Relaxed surfaces of Nd3Ni3Sb4 (I-43d)

Miller indices refer to the conventional cell with roughly a = 9.7 Å. A slab's termination, or an adsorbate's site, needn't be the most stable one. Unless it was free, the lattice is the bulk crystal's, which may come from another functional.

A (110) slab (12 Nd, 12 Ni and 16 Sb atoms), relaxed in RPBE:
40
Lattice="8.4558 0 0 -2.8186 7.9723 0 0 0 29.3283" pbc="T T F"
Sb 5.778 0.026 8.099
Sb 2.458 3.378 8.658
Ni 4.798 2.277 8.803
Nd 4.96 5.338 8.854
Ni 2.146 5.867 9.388
Nd -0.544 2.101 9.555
Sb -0.452 5.413 10.004
Nd 3.511 0.444 10.502
Ni -2.17 7.444 10.565
Sb 3.744 7.259 11.138
Sb 5.187 3.2 11.249
Ni -0.716 3.518 12.025
Nd 2.072 4.55 12.047
Sb 0.984 1.47 12.282
Nd 6.309 5.98 12.915
Ni 3.502 2.036 12.971
Sb 0.976 7.407 13.667
Nd 6.333 1.513 13.784
Ni 3.473 6.486 13.862
Sb -0.202 4.019 14.664
Sb 4.026 4.019 14.664
Nd 2.105 1.513 15.544
Ni -0.755 6.486 15.466
Sb 5.204 7.407 15.661
Ni 7.73 2.036 16.357
Nd 2.081 5.98 16.414
Sb 5.212 1.47 17.046
Ni 3.512 3.518 17.304
Nd 6.3 4.55 17.281
Sb 0.959 3.2 18.079
Sb -0.484 7.259 18.19
Nd 7.739 0.444 18.826
Ni 2.058 7.444 18.764
Sb 3.776 5.413 19.324
Nd 3.684 2.101 19.774
Ni 6.374 5.867 19.94
Ni 0.57 2.277 20.525
Nd 0.732 5.338 20.474
Sb 6.686 3.378 20.67
Sb 1.55 0.026 21.23

A (110) slab with H added as an adsorbate (1 H, 12 Nd, 12 Ni and 16 Sb atoms), relaxed in RPBE with the first 21 atoms held:
41
Lattice="8.4558 0 0 -2.8186 7.9723 0 0 0 29.3283" pbc="T T F"
Sb 5.778 0.026 6.849
Sb 2.458 3.378 7.408
Ni 4.798 2.277 7.553
Nd 4.96 5.338 7.604
Ni 2.146 5.867 8.138
Nd -0.544 2.101 8.305
Sb -0.452 5.413 8.754
Nd 3.511 0.444 9.252
Ni -2.17 7.444 9.315
Sb 3.744 7.259 9.888
Sb 5.187 3.2 9.999
Ni -0.716 3.518 10.775
Nd 2.072 4.55 10.797
Sb 0.984 1.47 11.032
Ni 3.502 2.036 11.721
Nd 6.309 5.98 11.665
Sb 0.976 7.407 12.417
Nd 6.333 1.513 12.534
Ni 3.473 6.486 12.612
Sb -0.202 4.019 13.414
Sb 4.026 4.019 13.414
Ni -0.765 6.492 14.213
Nd 2.105 1.519 14.284
Sb 5.203 7.415 14.4
Ni 7.721 2.028 15.107
Nd 2.068 5.967 15.156
Sb 5.207 1.485 15.85
Nd 6.294 4.554 16.012
Ni 3.499 3.507 16.058
Sb 0.953 3.179 16.81
Sb -0.456 7.242 16.976
Ni 2.069 7.44 17.487
Nd 7.748 0.449 17.591
Sb 3.785 5.452 18.02
Nd 3.647 2.207 18.624
Ni 6.355 5.727 18.696
Nd 0.785 5.281 19.277
Ni 0.758 2.349 19.376
Sb 6.765 3.26 19.387
Sb -1.263 7.906 19.879
H 1.911 3.261 20.026

A (110) slab with H added as an adsorbate (1 H, 12 Nd, 12 Ni and 16 Sb atoms), relaxed in RPBE with the first 21 atoms held:
41
Lattice="8.4558 0 0 -2.8186 7.9723 0 0 0 29.3283" pbc="T T F"
Sb 5.778 0.026 6.849
Sb 2.458 3.378 7.408
Ni 4.798 2.277 7.553
Nd 4.96 5.338 7.604
Ni 2.146 5.867 8.138
Nd -0.544 2.101 8.305
Sb -0.452 5.413 8.754
Nd 3.511 0.444 9.252
Ni -2.17 7.444 9.315
Sb 3.744 7.259 9.888
Sb 5.187 3.2 9.999
Ni -0.716 3.518 10.775
Nd 2.072 4.55 10.797
Sb 0.984 1.47 11.032
Ni 3.502 2.036 11.721
Nd 6.309 5.98 11.665
Sb 0.976 7.407 12.417
Nd 6.333 1.513 12.534
Ni 3.473 6.486 12.612
Sb -0.202 4.019 13.414
Sb 4.026 4.019 13.414
Ni -0.756 6.492 14.244
Nd 2.09 1.513 14.27
Sb 5.191 7.407 14.436
Ni 7.738 2.025 15.131
Nd 2.079 5.98 15.162
Sb 5.179 1.44 15.731
Ni 3.515 3.506 16.031
Nd 6.315 4.516 16.045
Sb 0.988 3.178 16.843
Sb -0.459 7.247 16.895
Nd 7.578 0.502 17.687
Ni 2.038 7.532 17.684
Sb 3.796 5.373 17.996
Nd 3.765 2.087 18.566
Ni -2.07 5.994 18.653
H 5.364 0.285 18.999
Nd 0.785 5.476 19.227
Ni 0.539 2.386 19.269
Sb 6.692 3.526 19.433
Sb 1.481 0.137 19.973

A (110) slab with N added as an adsorbate (1 N, 12 Nd, 12 Ni and 16 Sb atoms), relaxed in RPBE with the first 21 atoms held:
41
Lattice="8.4558 0 0 -2.8186 7.9723 0 0 0 29.3283" pbc="T T F"
Sb 5.778 0.026 6.849
Sb 2.458 3.378 7.408
Ni 4.798 2.277 7.553
Nd 4.96 5.338 7.604
Ni 2.146 5.867 8.138
Nd -0.544 2.101 8.305
Sb -0.452 5.413 8.754
Nd 3.511 0.444 9.252
Ni -2.17 7.444 9.315
Sb 3.744 7.259 9.888
Sb 5.187 3.2 9.999
Ni -0.716 3.518 10.775
Nd 2.072 4.55 10.797
Sb 0.984 1.47 11.032
Ni 3.502 2.036 11.721
Nd 6.309 5.98 11.665
Sb 0.976 7.407 12.417
Nd 6.333 1.513 12.534
Ni 3.473 6.486 12.612
Sb -0.202 4.019 13.414
Sb 4.026 4.019 13.414
Ni -0.73 6.474 14.226
Nd 2.115 1.533 14.294
Sb 5.229 7.412 14.425
Ni -0.704 2.038 15.124
Nd 2.125 6.032 15.164
Sb 5.195 1.459 15.872
Ni 3.533 3.554 16.042
Nd 6.318 4.497 16.054
Sb -0.517 7.178 16.758
Sb 1.026 3.24 16.855
Nd 7.763 0.527 17.583
Ni 1.916 7.617 17.734
Sb 3.811 5.515 18.008
Nd 3.766 2.241 18.716
Ni -2.02 6.003 18.652
Ni 0.64 2.356 19.288
N 0.891 7.921 19.331
Sb 6.794 3.506 19.449
Nd 0.827 5.545 19.378
Sb 1.642 0.108 20.076

A (110) slab with N added as an adsorbate (1 N, 12 Nd, 12 Ni and 16 Sb atoms), relaxed in RPBE with the first 21 atoms held:
41
Lattice="8.4558 0 0 -2.8186 7.9723 0 0 0 29.3283" pbc="T T F"
Sb 5.778 0.026 6.849
Sb 2.458 3.378 7.408
Ni 4.798 2.277 7.553
Nd 4.96 5.338 7.604
Ni 2.146 5.867 8.138
Nd -0.544 2.101 8.305
Sb -0.452 5.413 8.754
Nd 3.511 0.444 9.252
Ni -2.17 7.444 9.315
Sb 3.744 7.259 9.888
Sb 5.187 3.2 9.999
Ni -0.716 3.518 10.775
Nd 2.072 4.55 10.797
Sb 0.984 1.47 11.032
Ni 3.502 2.036 11.721
Nd 6.309 5.98 11.665
Sb 0.976 7.407 12.417
Nd 6.333 1.513 12.534
Ni 3.473 6.486 12.612
Sb -0.202 4.019 13.414
Sb 4.026 4.019 13.414
Nd 2.074 1.535 14.229
Ni -0.784 6.513 14.306
Sb 5.178 7.443 14.413
Nd 2.052 5.949 15.101
Ni 7.713 1.995 15.22
Sb 5.172 1.473 15.747
Nd 6.255 4.524 15.998
Ni 3.451 3.524 16.071
Sb 0.984 3.061 16.872
Sb -0.466 7.179 16.898
Ni 1.986 7.513 17.455
Sb 3.789 5.474 17.922
Nd 7.249 0.731 18.246
Ni -2.09 6.323 18.659
Nd 3.802 2.123 18.756
N 5.141 0.37 19.297
Ni 0.709 2.648 19.346
Sb -1.378 4.015 19.351
Nd 1.187 6.442 19.79
Sb 1.368 0.365 20.206

A (211) slab (18 Nd, 18 Ni and 24 Sb atoms), relaxed in RPBE with the first 20 atoms held:
60
Lattice="8.4558 0 0 0 13.8083 0 0 0 26.5675" pbc="T T F"
Sb 2.406 7.916 11.746
Sb 6.634 12.797 11.746
Nd 7.751 9.493 11.832
Nd 3.523 11.219 11.832
Nd 4.933 1.726 12.33
Nd 0.705 5.178 12.33
Ni 4.933 8.63 12.33
Ni 0.705 12.082 12.33
Ni 2.114 2.589 12.828
Ni 6.342 4.315 12.828
Sb 2.406 0 13.498
Sb 6.634 6.904 13.498
Sb 8.043 2.441 13.739
Sb 3.815 4.463 13.739
Ni 0.705 7.767 13.825
Ni 4.933 12.945 13.825
Sb 1.239 10.356 14.323
Sb 5.467 10.356 14.323
Nd 3.523 7.767 14.821
Nd 7.751 12.945 14.821
Sb 7.979 1.149 7.691
Sb 3.751 5.755 7.691
Nd 4.895 2.733 8.03
Nd 0.667 4.171 8.03
Ni 1.986 1.626 8.527
Ni 6.214 5.278 8.527
Nd 2.34 8.549 8.599
Nd 6.567 12.164 8.599
Ni 7.842 9.437 9.084
Ni 3.615 11.276 9.084
Sb 8.072 6.915 9.227
Sb 3.844 13.797 9.227
Sb 5.291 9.374 9.681
Sb 1.063 11.338 9.681
Ni 6.259 0.902 9.816
Ni 2.031 6.002 9.816
Sb 2.729 3.452 10.372
Sb 6.956 3.452 10.372
Nd 0.662 0.904 10.868
Nd 4.89 6 10.868
Sb 5.228 1.017 15.659
Sb 1 5.887 15.659
Nd 2.062 2.611 15.797
Nd 6.29 4.293 15.797
Nd 7.641 8.63 16.208
Nd 3.413 12.082 16.208
Ni 7.732 1.718 16.418
Ni 3.504 5.186 16.418
Ni 4.778 9.492 16.944
Ni 0.55 11.22 16.944
Sb 1 0 17.621
Ni 3.469 1.02 17.585
Ni 7.697 5.884 17.585
Sb 5.227 6.904 17.621
Sb 2.301 9.407 17.708
Sb 6.528 11.306 17.708
Sb 3.856 3.439 18.459
Sb 8.084 3.465 18.459
Nd 6.338 0.775 18.57
Nd 2.11 6.129 18.57

A (211) slab (18 Nd, 18 Ni and 24 Sb atoms), relaxed in RPBE with the first 30 atoms held:
60
Lattice="8.4558 0 0 0 13.8083 0 0 0 26.5675" pbc="T T F"
Sb 7.979 1.149 6.441
Sb 3.751 5.755 6.441
Nd 4.895 2.733 6.78
Nd 0.667 4.171 6.78
Ni 1.986 1.626 7.277
Ni 6.214 5.278 7.277
Nd 2.34 8.549 7.349
Nd 6.567 12.164 7.349
Ni 7.842 9.437 7.834
Ni 3.615 11.276 7.834
Sb 8.072 6.915 7.977
Sb 3.844 13.797 7.977
Sb 5.291 9.374 8.431
Sb 1.063 11.338 8.431
Ni 6.259 0.902 8.566
Ni 2.031 6.002 8.566
Sb 2.729 3.452 9.122
Sb 6.956 3.452 9.122
Nd 0.662 0.904 9.618
Nd 4.89 6 9.618
Sb 2.406 7.916 10.496
Sb 6.634 12.797 10.496
Nd 7.751 9.493 10.582
Nd 3.523 11.219 10.582
Nd 4.933 1.726 11.08
Nd 0.705 5.178 11.08
Ni 4.933 8.63 11.08
Ni 0.705 12.082 11.08
Ni 2.114 2.589 11.578
Ni 6.342 4.315 11.578
Sb 2.408 0.003 12.226
Sb 6.636 6.901 12.226
Sb 8.017 2.409 12.457
Sb 3.789 4.495 12.457
Ni 0.712 7.79 12.527
Ni 4.94 12.922 12.527
Sb 1.284 10.317 13.129
Sb 5.512 10.396 13.129
Nd 3.567 7.776 13.56
Nd 7.795 12.936 13.56
Sb 5.236 1.006 14.382
Sb 1.008 5.898 14.382
Nd 2.053 2.623 14.523
Nd 6.281 4.281 14.523
Nd 7.649 8.62 14.962
Nd 3.421 12.093 14.962
Ni 7.736 1.714 15.15
Ni 3.508 5.19 15.15
Ni 4.792 9.489 15.704
Ni 0.564 11.224 15.704
Ni 3.477 1.03 16.308
Ni 7.705 5.874 16.308
Sb 1.011 0.011 16.367
Sb 5.239 6.894 16.367
Sb 2.314 9.41 16.452
Sb 6.542 11.303 16.452
Sb 3.855 3.442 17.186
Sb 8.083 3.462 17.186
Nd 6.341 0.772 17.297
Nd 2.113 6.132 17.297

A (211) slab (18 Nd, 18 Ni and 24 Sb atoms), relaxed in RPBE with the first 30 atoms held:
60
Lattice="8.4558 0 0 0 13.8083 0 0 0 26.5675" pbc="T T F"
Nd 6.338 0.775 6.747
Nd 2.11 6.129 6.747
Sb 3.856 3.439 6.858
Sb 8.084 3.465 6.858
Sb 2.301 9.407 7.61
Sb 6.528 11.306 7.61
Sb 1 0 7.697
Ni 3.469 1.02 7.732
Ni 7.697 5.884 7.732
Sb 5.227 6.904 7.697
Ni 4.778 9.492 8.373
Ni 0.55 11.22 8.373
Ni 7.732 1.718 8.899
Ni 3.504 5.186 8.899
Nd 7.641 8.63 9.109
Nd 3.413 12.082 9.109
Nd 2.062 2.611 9.52
Nd 6.29 4.293 9.52
Sb 5.228 1.017 9.659
Sb 1 5.887 9.659
Nd 3.523 7.767 10.496
Nd 7.751 12.945 10.496
Sb 1.239 10.356 10.994
Sb 5.467 10.356 10.994
Ni 0.705 7.767 11.493
Ni 4.933 12.945 11.493
Sb 8.043 2.441 11.578
Sb 3.815 4.463 11.578
Sb 2.406 0 11.82
Sb 6.634 6.904 11.82
Ni 2.118 2.561 12.453
Ni 6.346 4.343 12.453
Nd 4.93 1.746 13.004
Nd 0.703 5.159 13.004
Ni 4.922 8.612 13.049
Ni 0.694 12.101 13.049
Sb 2.387 7.917 13.534
Nd 7.731 9.511 13.461
Nd 3.503 11.202 13.461
Sb 6.615 12.796 13.534
Nd 0.646 0.915 14.439
Nd 4.874 5.99 14.439
Sb 2.732 3.44 14.938
Sb 6.96 3.464 14.938
Ni 6.249 0.904 15.492
Ni 2.021 6 15.492
Sb 5.29 9.384 15.633
Sb 1.062 11.329 15.633
Sb 8.063 6.914 16.09
Sb 3.835 13.799 16.09
Ni 7.838 9.433 16.222
Ni 3.61 11.279 16.222
Nd 2.34 8.54 16.692
Nd 6.567 12.172 16.692
Ni 1.968 1.613 16.78
Ni 6.196 5.291 16.78
Nd 4.901 2.733 17.277
Nd 0.673 4.171 17.277
Sb 7.968 1.157 17.616
Sb 3.74 5.747 17.616

A (211) slab with H added as an adsorbate (1 H, 18 Nd, 18 Ni and 24 Sb atoms), relaxed in RPBE with the first 30 atoms held:
61
Lattice="8.4558 0 0 0 13.8083 0 0 0 26.5675" pbc="T T F"
Sb 7.979 1.149 6.441
Sb 3.751 5.755 6.441
Nd 4.895 2.733 6.78
Nd 0.667 4.171 6.78
Ni 1.986 1.626 7.277
Ni 6.214 5.278 7.277
Nd 2.34 8.549 7.349
Nd 6.567 12.164 7.349
Ni 7.842 9.437 7.834
Ni 3.615 11.276 7.834
Sb 8.072 6.915 7.977
Sb 3.844 13.797 7.977
Sb 5.291 9.374 8.431
Sb 1.063 11.338 8.431
Ni 6.259 0.902 8.566
Ni 2.031 6.002 8.566
Sb 2.729 3.452 9.122
Sb 6.956 3.452 9.122
Nd 0.662 0.904 9.618
Nd 4.89 6 9.618
Sb 2.406 7.916 10.496
Sb 6.634 12.797 10.496
Nd 7.751 9.493 10.582
Nd 3.523 11.219 10.582
Nd 4.933 1.726 11.08
Nd 0.705 5.178 11.08
Ni 4.933 8.63 11.08
Ni 0.705 12.082 11.08
Ni 2.114 2.589 11.578
Ni 6.342 4.315 11.578
Sb 2.414 0.003 12.218
Sb 6.643 6.92 12.235
Sb 3.775 4.505 12.438
Sb 8.022 2.413 12.486
Ni 4.944 12.923 12.523
Ni 0.702 7.779 12.555
Sb 5.518 10.389 13.135
Sb 1.255 10.324 13.151
Nd 3.536 7.755 13.559
Nd 7.8 12.975 13.561
Sb 5.233 1.054 14.379
Nd 6.298 4.364 14.44
Sb 1.007 5.783 14.431
Nd 2.129 2.587 14.509
Nd 3.452 12.144 14.952
Ni 3.504 5.154 15.146
Nd 7.773 8.533 15.104
Ni 7.728 1.762 15.196
Ni 4.849 9.482 15.641
Ni 0.602 11.276 15.684
Sb 5.24 6.916 16.327
Sb 1.04 0.06 16.351
Ni 3.5 1.075 16.364
Sb 2.397 9.471 16.412
Sb 6.58 11.247 16.411
Ni 7.808 5.972 16.573
Sb 4.186 3.491 17.16
H 8.41 7.318 17.158
Nd 6.33 0.599 17.266
Sb 7.402 3.551 17.272
Nd 2.182 6.328 17.307

A (211) slab with H added as an adsorbate (1 H, 18 Nd, 18 Ni and 24 Sb atoms), relaxed in RPBE with the first 30 atoms held:
61
Lattice="8.4558 0 0 0 13.8083 0 0 0 26.5675" pbc="T T F"
Nd 6.338 0.775 6.747
Nd 2.11 6.129 6.747
Sb 3.856 3.439 6.858
Sb 8.084 3.465 6.858
Sb 2.301 9.407 7.61
Sb 6.528 11.306 7.61
Sb 1 0 7.697
Ni 3.469 1.02 7.732
Ni 7.697 5.884 7.732
Sb 5.227 6.904 7.697
Ni 4.778 9.492 8.373
Ni 0.55 11.22 8.373
Ni 7.732 1.718 8.899
Ni 3.504 5.186 8.899
Nd 7.641 8.63 9.109
Nd 3.413 12.082 9.109
Nd 2.062 2.611 9.52
Nd 6.29 4.293 9.52
Sb 5.228 1.017 9.659
Sb 1 5.887 9.659
Nd 3.523 7.767 10.496
Nd 7.751 12.945 10.496
Sb 1.239 10.356 10.994
Sb 5.467 10.356 10.994
Ni 0.705 7.767 11.493
Ni 4.933 12.945 11.493
Sb 8.043 2.441 11.578
Sb 3.815 4.463 11.578
Sb 2.406 0 11.82
Sb 6.634 6.904 11.82
Ni 6.358 4.335 12.438
Ni 2.11 2.563 12.454
Nd 4.935 1.755 12.994
Nd 0.69 5.167 13.019
Ni 0.679 12.094 13.039
Ni 4.924 8.613 13.061
Nd 3.478 11.196 13.449
Sb 2.388 7.92 13.536
Nd 7.74 9.507 13.464
Sb 6.604 12.805 13.53
Nd 4.878 5.977 14.422
Nd 0.669 0.885 14.462
Sb 2.703 3.444 14.903
Sb 6.967 3.449 14.998
Ni 6.195 0.901 15.488
Ni 2.072 5.999 15.504
Sb 5.29 9.413 15.621
Sb 1.036 11.364 15.642
Sb 3.771 0.024 16.046
Sb 8.104 6.923 16.077
Ni 7.824 9.442 16.219
Ni 3.607 11.304 16.196
Nd 2.325 8.59 16.681
Nd 6.525 12.194 16.689
Ni 6.247 5.326 16.765
Ni 2.065 1.741 16.967
Nd 4.812 2.781 17.307
Nd 0.784 4.202 17.365
Sb 7.961 1.209 17.528
Sb 3.853 5.913 17.598
H 2.535 2.676 18.188

A (211) slab (18 Nd, 18 Ni and 24 Sb atoms), relaxed in RPBE with the first 30 atoms held:
60
Lattice="8.4558 0 0 0 13.8083 0 0 0 26.5675" pbc="T T F"
Sb 7.979 1.149 6.441
Sb 3.751 5.755 6.441
Nd 4.895 2.733 6.78
Nd 0.667 4.171 6.78
Ni 1.986 1.626 7.277
Ni 6.214 5.278 7.277
Nd 2.34 8.549 7.349
Nd 6.567 12.164 7.349
Ni 7.842 9.437 7.834
Ni 3.615 11.276 7.834
Sb 8.072 6.915 7.977
Sb 3.844 13.797 7.977
Sb 5.291 9.374 8.431
Sb 1.063 11.338 8.431
Ni 6.259 0.902 8.566
Ni 2.031 6.002 8.566
Sb 2.729 3.452 9.122
Sb 6.956 3.452 9.122
Nd 0.662 0.904 9.618
Nd 4.89 6 9.618
Sb 2.406 7.916 10.496
Sb 6.634 12.797 10.496
Nd 7.751 9.493 10.582
Nd 3.523 11.219 10.582
Nd 4.933 1.726 11.08
Nd 0.705 5.178 11.08
Ni 4.933 8.63 11.08
Ni 0.705 12.082 11.08
Ni 2.114 2.589 11.578
Ni 6.342 4.315 11.578
Sb 2.408 0.006 12.226
Sb 6.643 6.915 12.219
Sb 3.784 4.499 12.433
Sb 8.024 2.417 12.492
Ni 0.725 7.785 12.542
Ni 4.937 12.919 12.525
Sb 1.271 10.329 13.125
Sb 5.508 10.397 13.132
Nd 3.579 7.761 13.556
Nd 7.786 12.958 13.566
Sb 5.211 1.029 14.383
Sb 1.031 5.885 14.445
Nd 2.116 2.62 14.528
Nd 6.288 4.364 14.454
Nd 7.685 8.593 14.971
Nd 3.409 12.108 14.959
Ni 3.519 5.174 15.145
Ni 7.694 1.746 15.189
Ni 4.774 9.466 15.693
Ni 0.552 11.262 15.707
Sb 1.017 0.062 16.352
Ni 3.475 1.059 16.355
Ni 7.772 5.823 16.364
Sb 5.293 6.925 16.381
Sb 6.525 11.226 16.432
Sb 2.313 9.443 16.464
Sb 4.166 3.47 17.172
Nd 6.307 0.562 17.27
Sb 7.372 3.49 17.336
Nd 2.296 6.264 17.299

A (211) slab with N added as an adsorbate (1 N, 18 Nd, 18 Ni and 24 Sb atoms), relaxed in RPBE with the first 30 atoms held:
61
Lattice="8.4558 0 0 0 13.8083 0 0 0 26.5675" pbc="T T F"
Sb 7.979 1.149 6.441
Sb 3.751 5.755 6.441
Nd 4.895 2.733 6.78
Nd 0.667 4.171 6.78
Ni 1.986 1.626 7.277
Ni 6.214 5.278 7.277
Nd 2.34 8.549 7.349
Nd 6.567 12.164 7.349
Ni 7.842 9.437 7.834
Ni 3.615 11.276 7.834
Sb 8.072 6.915 7.977
Sb 3.844 13.797 7.977
Sb 5.291 9.374 8.431
Sb 1.063 11.338 8.431
Ni 6.259 0.902 8.566
Ni 2.031 6.002 8.566
Sb 2.729 3.452 9.122
Sb 6.956 3.452 9.122
Nd 0.662 0.904 9.618
Nd 4.89 6 9.618
Sb 2.406 7.916 10.496
Sb 6.634 12.797 10.496
Nd 7.751 9.493 10.582
Nd 3.523 11.219 10.582
Nd 4.933 1.726 11.08
Nd 0.705 5.178 11.08
Ni 4.933 8.63 11.08
Ni 0.705 12.082 11.08
Ni 2.114 2.589 11.578
Ni 6.342 4.315 11.578
Sb 6.639 6.903 12.215
Sb 2.423 13.805 12.239
Sb 8.022 2.405 12.462
Sb 3.78 4.485 12.513
Ni 0.721 7.775 12.525
Ni 4.975 12.963 12.581
Sb 1.285 10.3 13.117
Sb 5.46 10.401 13.156
Nd 7.806 12.926 13.525
Nd 3.576 7.732 13.57
Sb 5.383 1.125 14.342
Sb 0.998 5.863 14.396
Nd 2.093 2.503 14.525
Nd 6.379 4.387 14.511
Nd 7.638 8.581 14.928
Nd 3.493 12.248 15.068
Ni 7.739 1.748 15.205
Ni 3.463 5.121 15.243
Ni 0.574 11.156 15.61
Ni 4.827 9.488 15.69
N 4.449 0.302 16.155
Ni 7.692 5.9 16.392
Sb 5.223 6.871 16.399
Sb 2.361 9.524 16.428
Sb 0.802 13.675 16.379
Sb 6.632 11.237 16.514
Ni 2.985 1.087 16.882
Sb 8.33 3.48 17.182
Nd 2.045 6.452 17.281
Nd 6.328 0.676 17.372
Sb 3.047 3.542 17.449

A (211) slab with N added as an adsorbate (1 N, 18 Nd, 18 Ni and 24 Sb atoms), relaxed in RPBE with the first 30 atoms held:
61
Lattice="8.4558 0 0 0 13.8083 0 0 0 26.5675" pbc="T T F"
Nd 6.338 0.775 6.747
Nd 2.11 6.129 6.747
Sb 3.856 3.439 6.858
Sb 8.084 3.465 6.858
Sb 2.301 9.407 7.61
Sb 6.528 11.306 7.61
Sb 1 0 7.697
Ni 3.469 1.02 7.732
Ni 7.697 5.884 7.732
Sb 5.227 6.904 7.697
Ni 4.778 9.492 8.373
Ni 0.55 11.22 8.373
Ni 7.732 1.718 8.899
Ni 3.504 5.186 8.899
Nd 7.641 8.63 9.109
Nd 3.413 12.082 9.109
Nd 2.062 2.611 9.52
Nd 6.29 4.293 9.52
Sb 5.228 1.017 9.659
Sb 1 5.887 9.659
Nd 3.523 7.767 10.496
Nd 7.751 12.945 10.496
Sb 1.239 10.356 10.994
Sb 5.467 10.356 10.994
Ni 0.705 7.767 11.493
Ni 4.933 12.945 11.493
Sb 8.043 2.441 11.578
Sb 3.815 4.463 11.578
Sb 2.406 0 11.82
Sb 6.634 6.904 11.82
Ni 6.327 4.34 12.433
Ni 2.117 2.577 12.468
Nd 4.893 1.719 13.025
Nd 0.709 5.178 13.023
Ni 4.939 8.625 13.035
Ni 0.688 12.087 13.052
Sb 2.411 7.913 13.543
Nd 7.757 9.492 13.488
Nd 3.497 11.198 13.479
Sb 6.606 12.788 13.534
Nd 0.664 0.894 14.426
Nd 4.964 6.038 14.465
Sb 6.948 3.429 14.821
Sb 2.719 3.484 14.962
Ni 6.279 0.901 15.503
Ni 2.115 6.016 15.497
Sb 5.299 9.369 15.648
Sb 1.04 11.36 15.678
Sb 8.088 6.857 16.142
Sb 3.78 13.799 16.102
Ni 7.833 9.405 16.227
Ni 3.622 11.263 16.232
Nd 2.338 8.546 16.687
Nd 6.51 12.184 16.668
Ni 1.944 1.684 16.777
Ni 6.535 4.948 16.915
Nd 4.941 2.686 17.437
Nd 0.877 4.255 17.549
Sb 3.96 5.82 17.53
Sb 7.958 1.325 17.597
N 7.145 3.414 17.914

A (211) slab with N added as an adsorbate (1 N, 18 Nd, 18 Ni and 24 Sb atoms), relaxed in RPBE with the first 30 atoms held:
61
Lattice="8.4558 0 0 0 13.8083 0 0 0 26.5675" pbc="T T F"
Nd 6.338 0.775 6.747
Nd 2.11 6.129 6.747
Sb 3.856 3.439 6.858
Sb 8.084 3.465 6.858
Sb 2.301 9.407 7.61
Sb 6.528 11.306 7.61
Sb 1 0 7.697
Ni 3.469 1.02 7.732
Ni 7.697 5.884 7.732
Sb 5.227 6.904 7.697
Ni 4.778 9.492 8.373
Ni 0.55 11.22 8.373
Ni 7.732 1.718 8.899
Ni 3.504 5.186 8.899
Nd 7.641 8.63 9.109
Nd 3.413 12.082 9.109
Nd 2.062 2.611 9.52
Nd 6.29 4.293 9.52
Sb 5.228 1.017 9.659
Sb 1 5.887 9.659
Nd 3.523 7.767 10.496
Nd 7.751 12.945 10.496
Sb 1.239 10.356 10.994
Sb 5.467 10.356 10.994
Ni 0.705 7.767 11.493
Ni 4.933 12.945 11.493
Sb 8.043 2.441 11.578
Sb 3.815 4.463 11.578
Sb 2.406 0 11.82
Sb 6.634 6.904 11.82
Ni 2.148 2.551 12.442
Ni 6.342 4.336 12.464
Nd 4.953 1.734 13.006
Nd 0.724 5.143 12.969
Ni 4.906 8.592 13.009
Ni 0.702 12.122 13.042
Nd 3.51 11.144 13.366
Nd 7.731 9.508 13.488
Sb 2.323 7.944 13.572
Sb 6.619 12.768 13.575
Nd 0.591 1.007 14.399
Nd 4.839 6.012 14.433
Sb 2.749 3.416 14.929
Sb 6.944 3.492 14.939
Ni 6.299 0.921 15.52
Ni 2.046 5.96 15.511
Sb 5.116 9.307 15.59
Sb 1.299 11.749 15.589
Sb 8.061 6.697 15.915
Ni 3.704 11.3 16.192
Sb 3.976 13.788 16.201
Ni 7.502 9.076 16.279
Nd 2.027 8.755 16.714
Nd 6.792 12.01 16.723
Ni 2.005 1.548 16.772
Ni 6.131 5.285 16.831
N 0.204 10.35 16.836
Nd 4.9 2.771 17.295
Nd 0.723 4.091 17.306
Sb 7.983 1.118 17.642
Sb 3.677 5.802 17.635
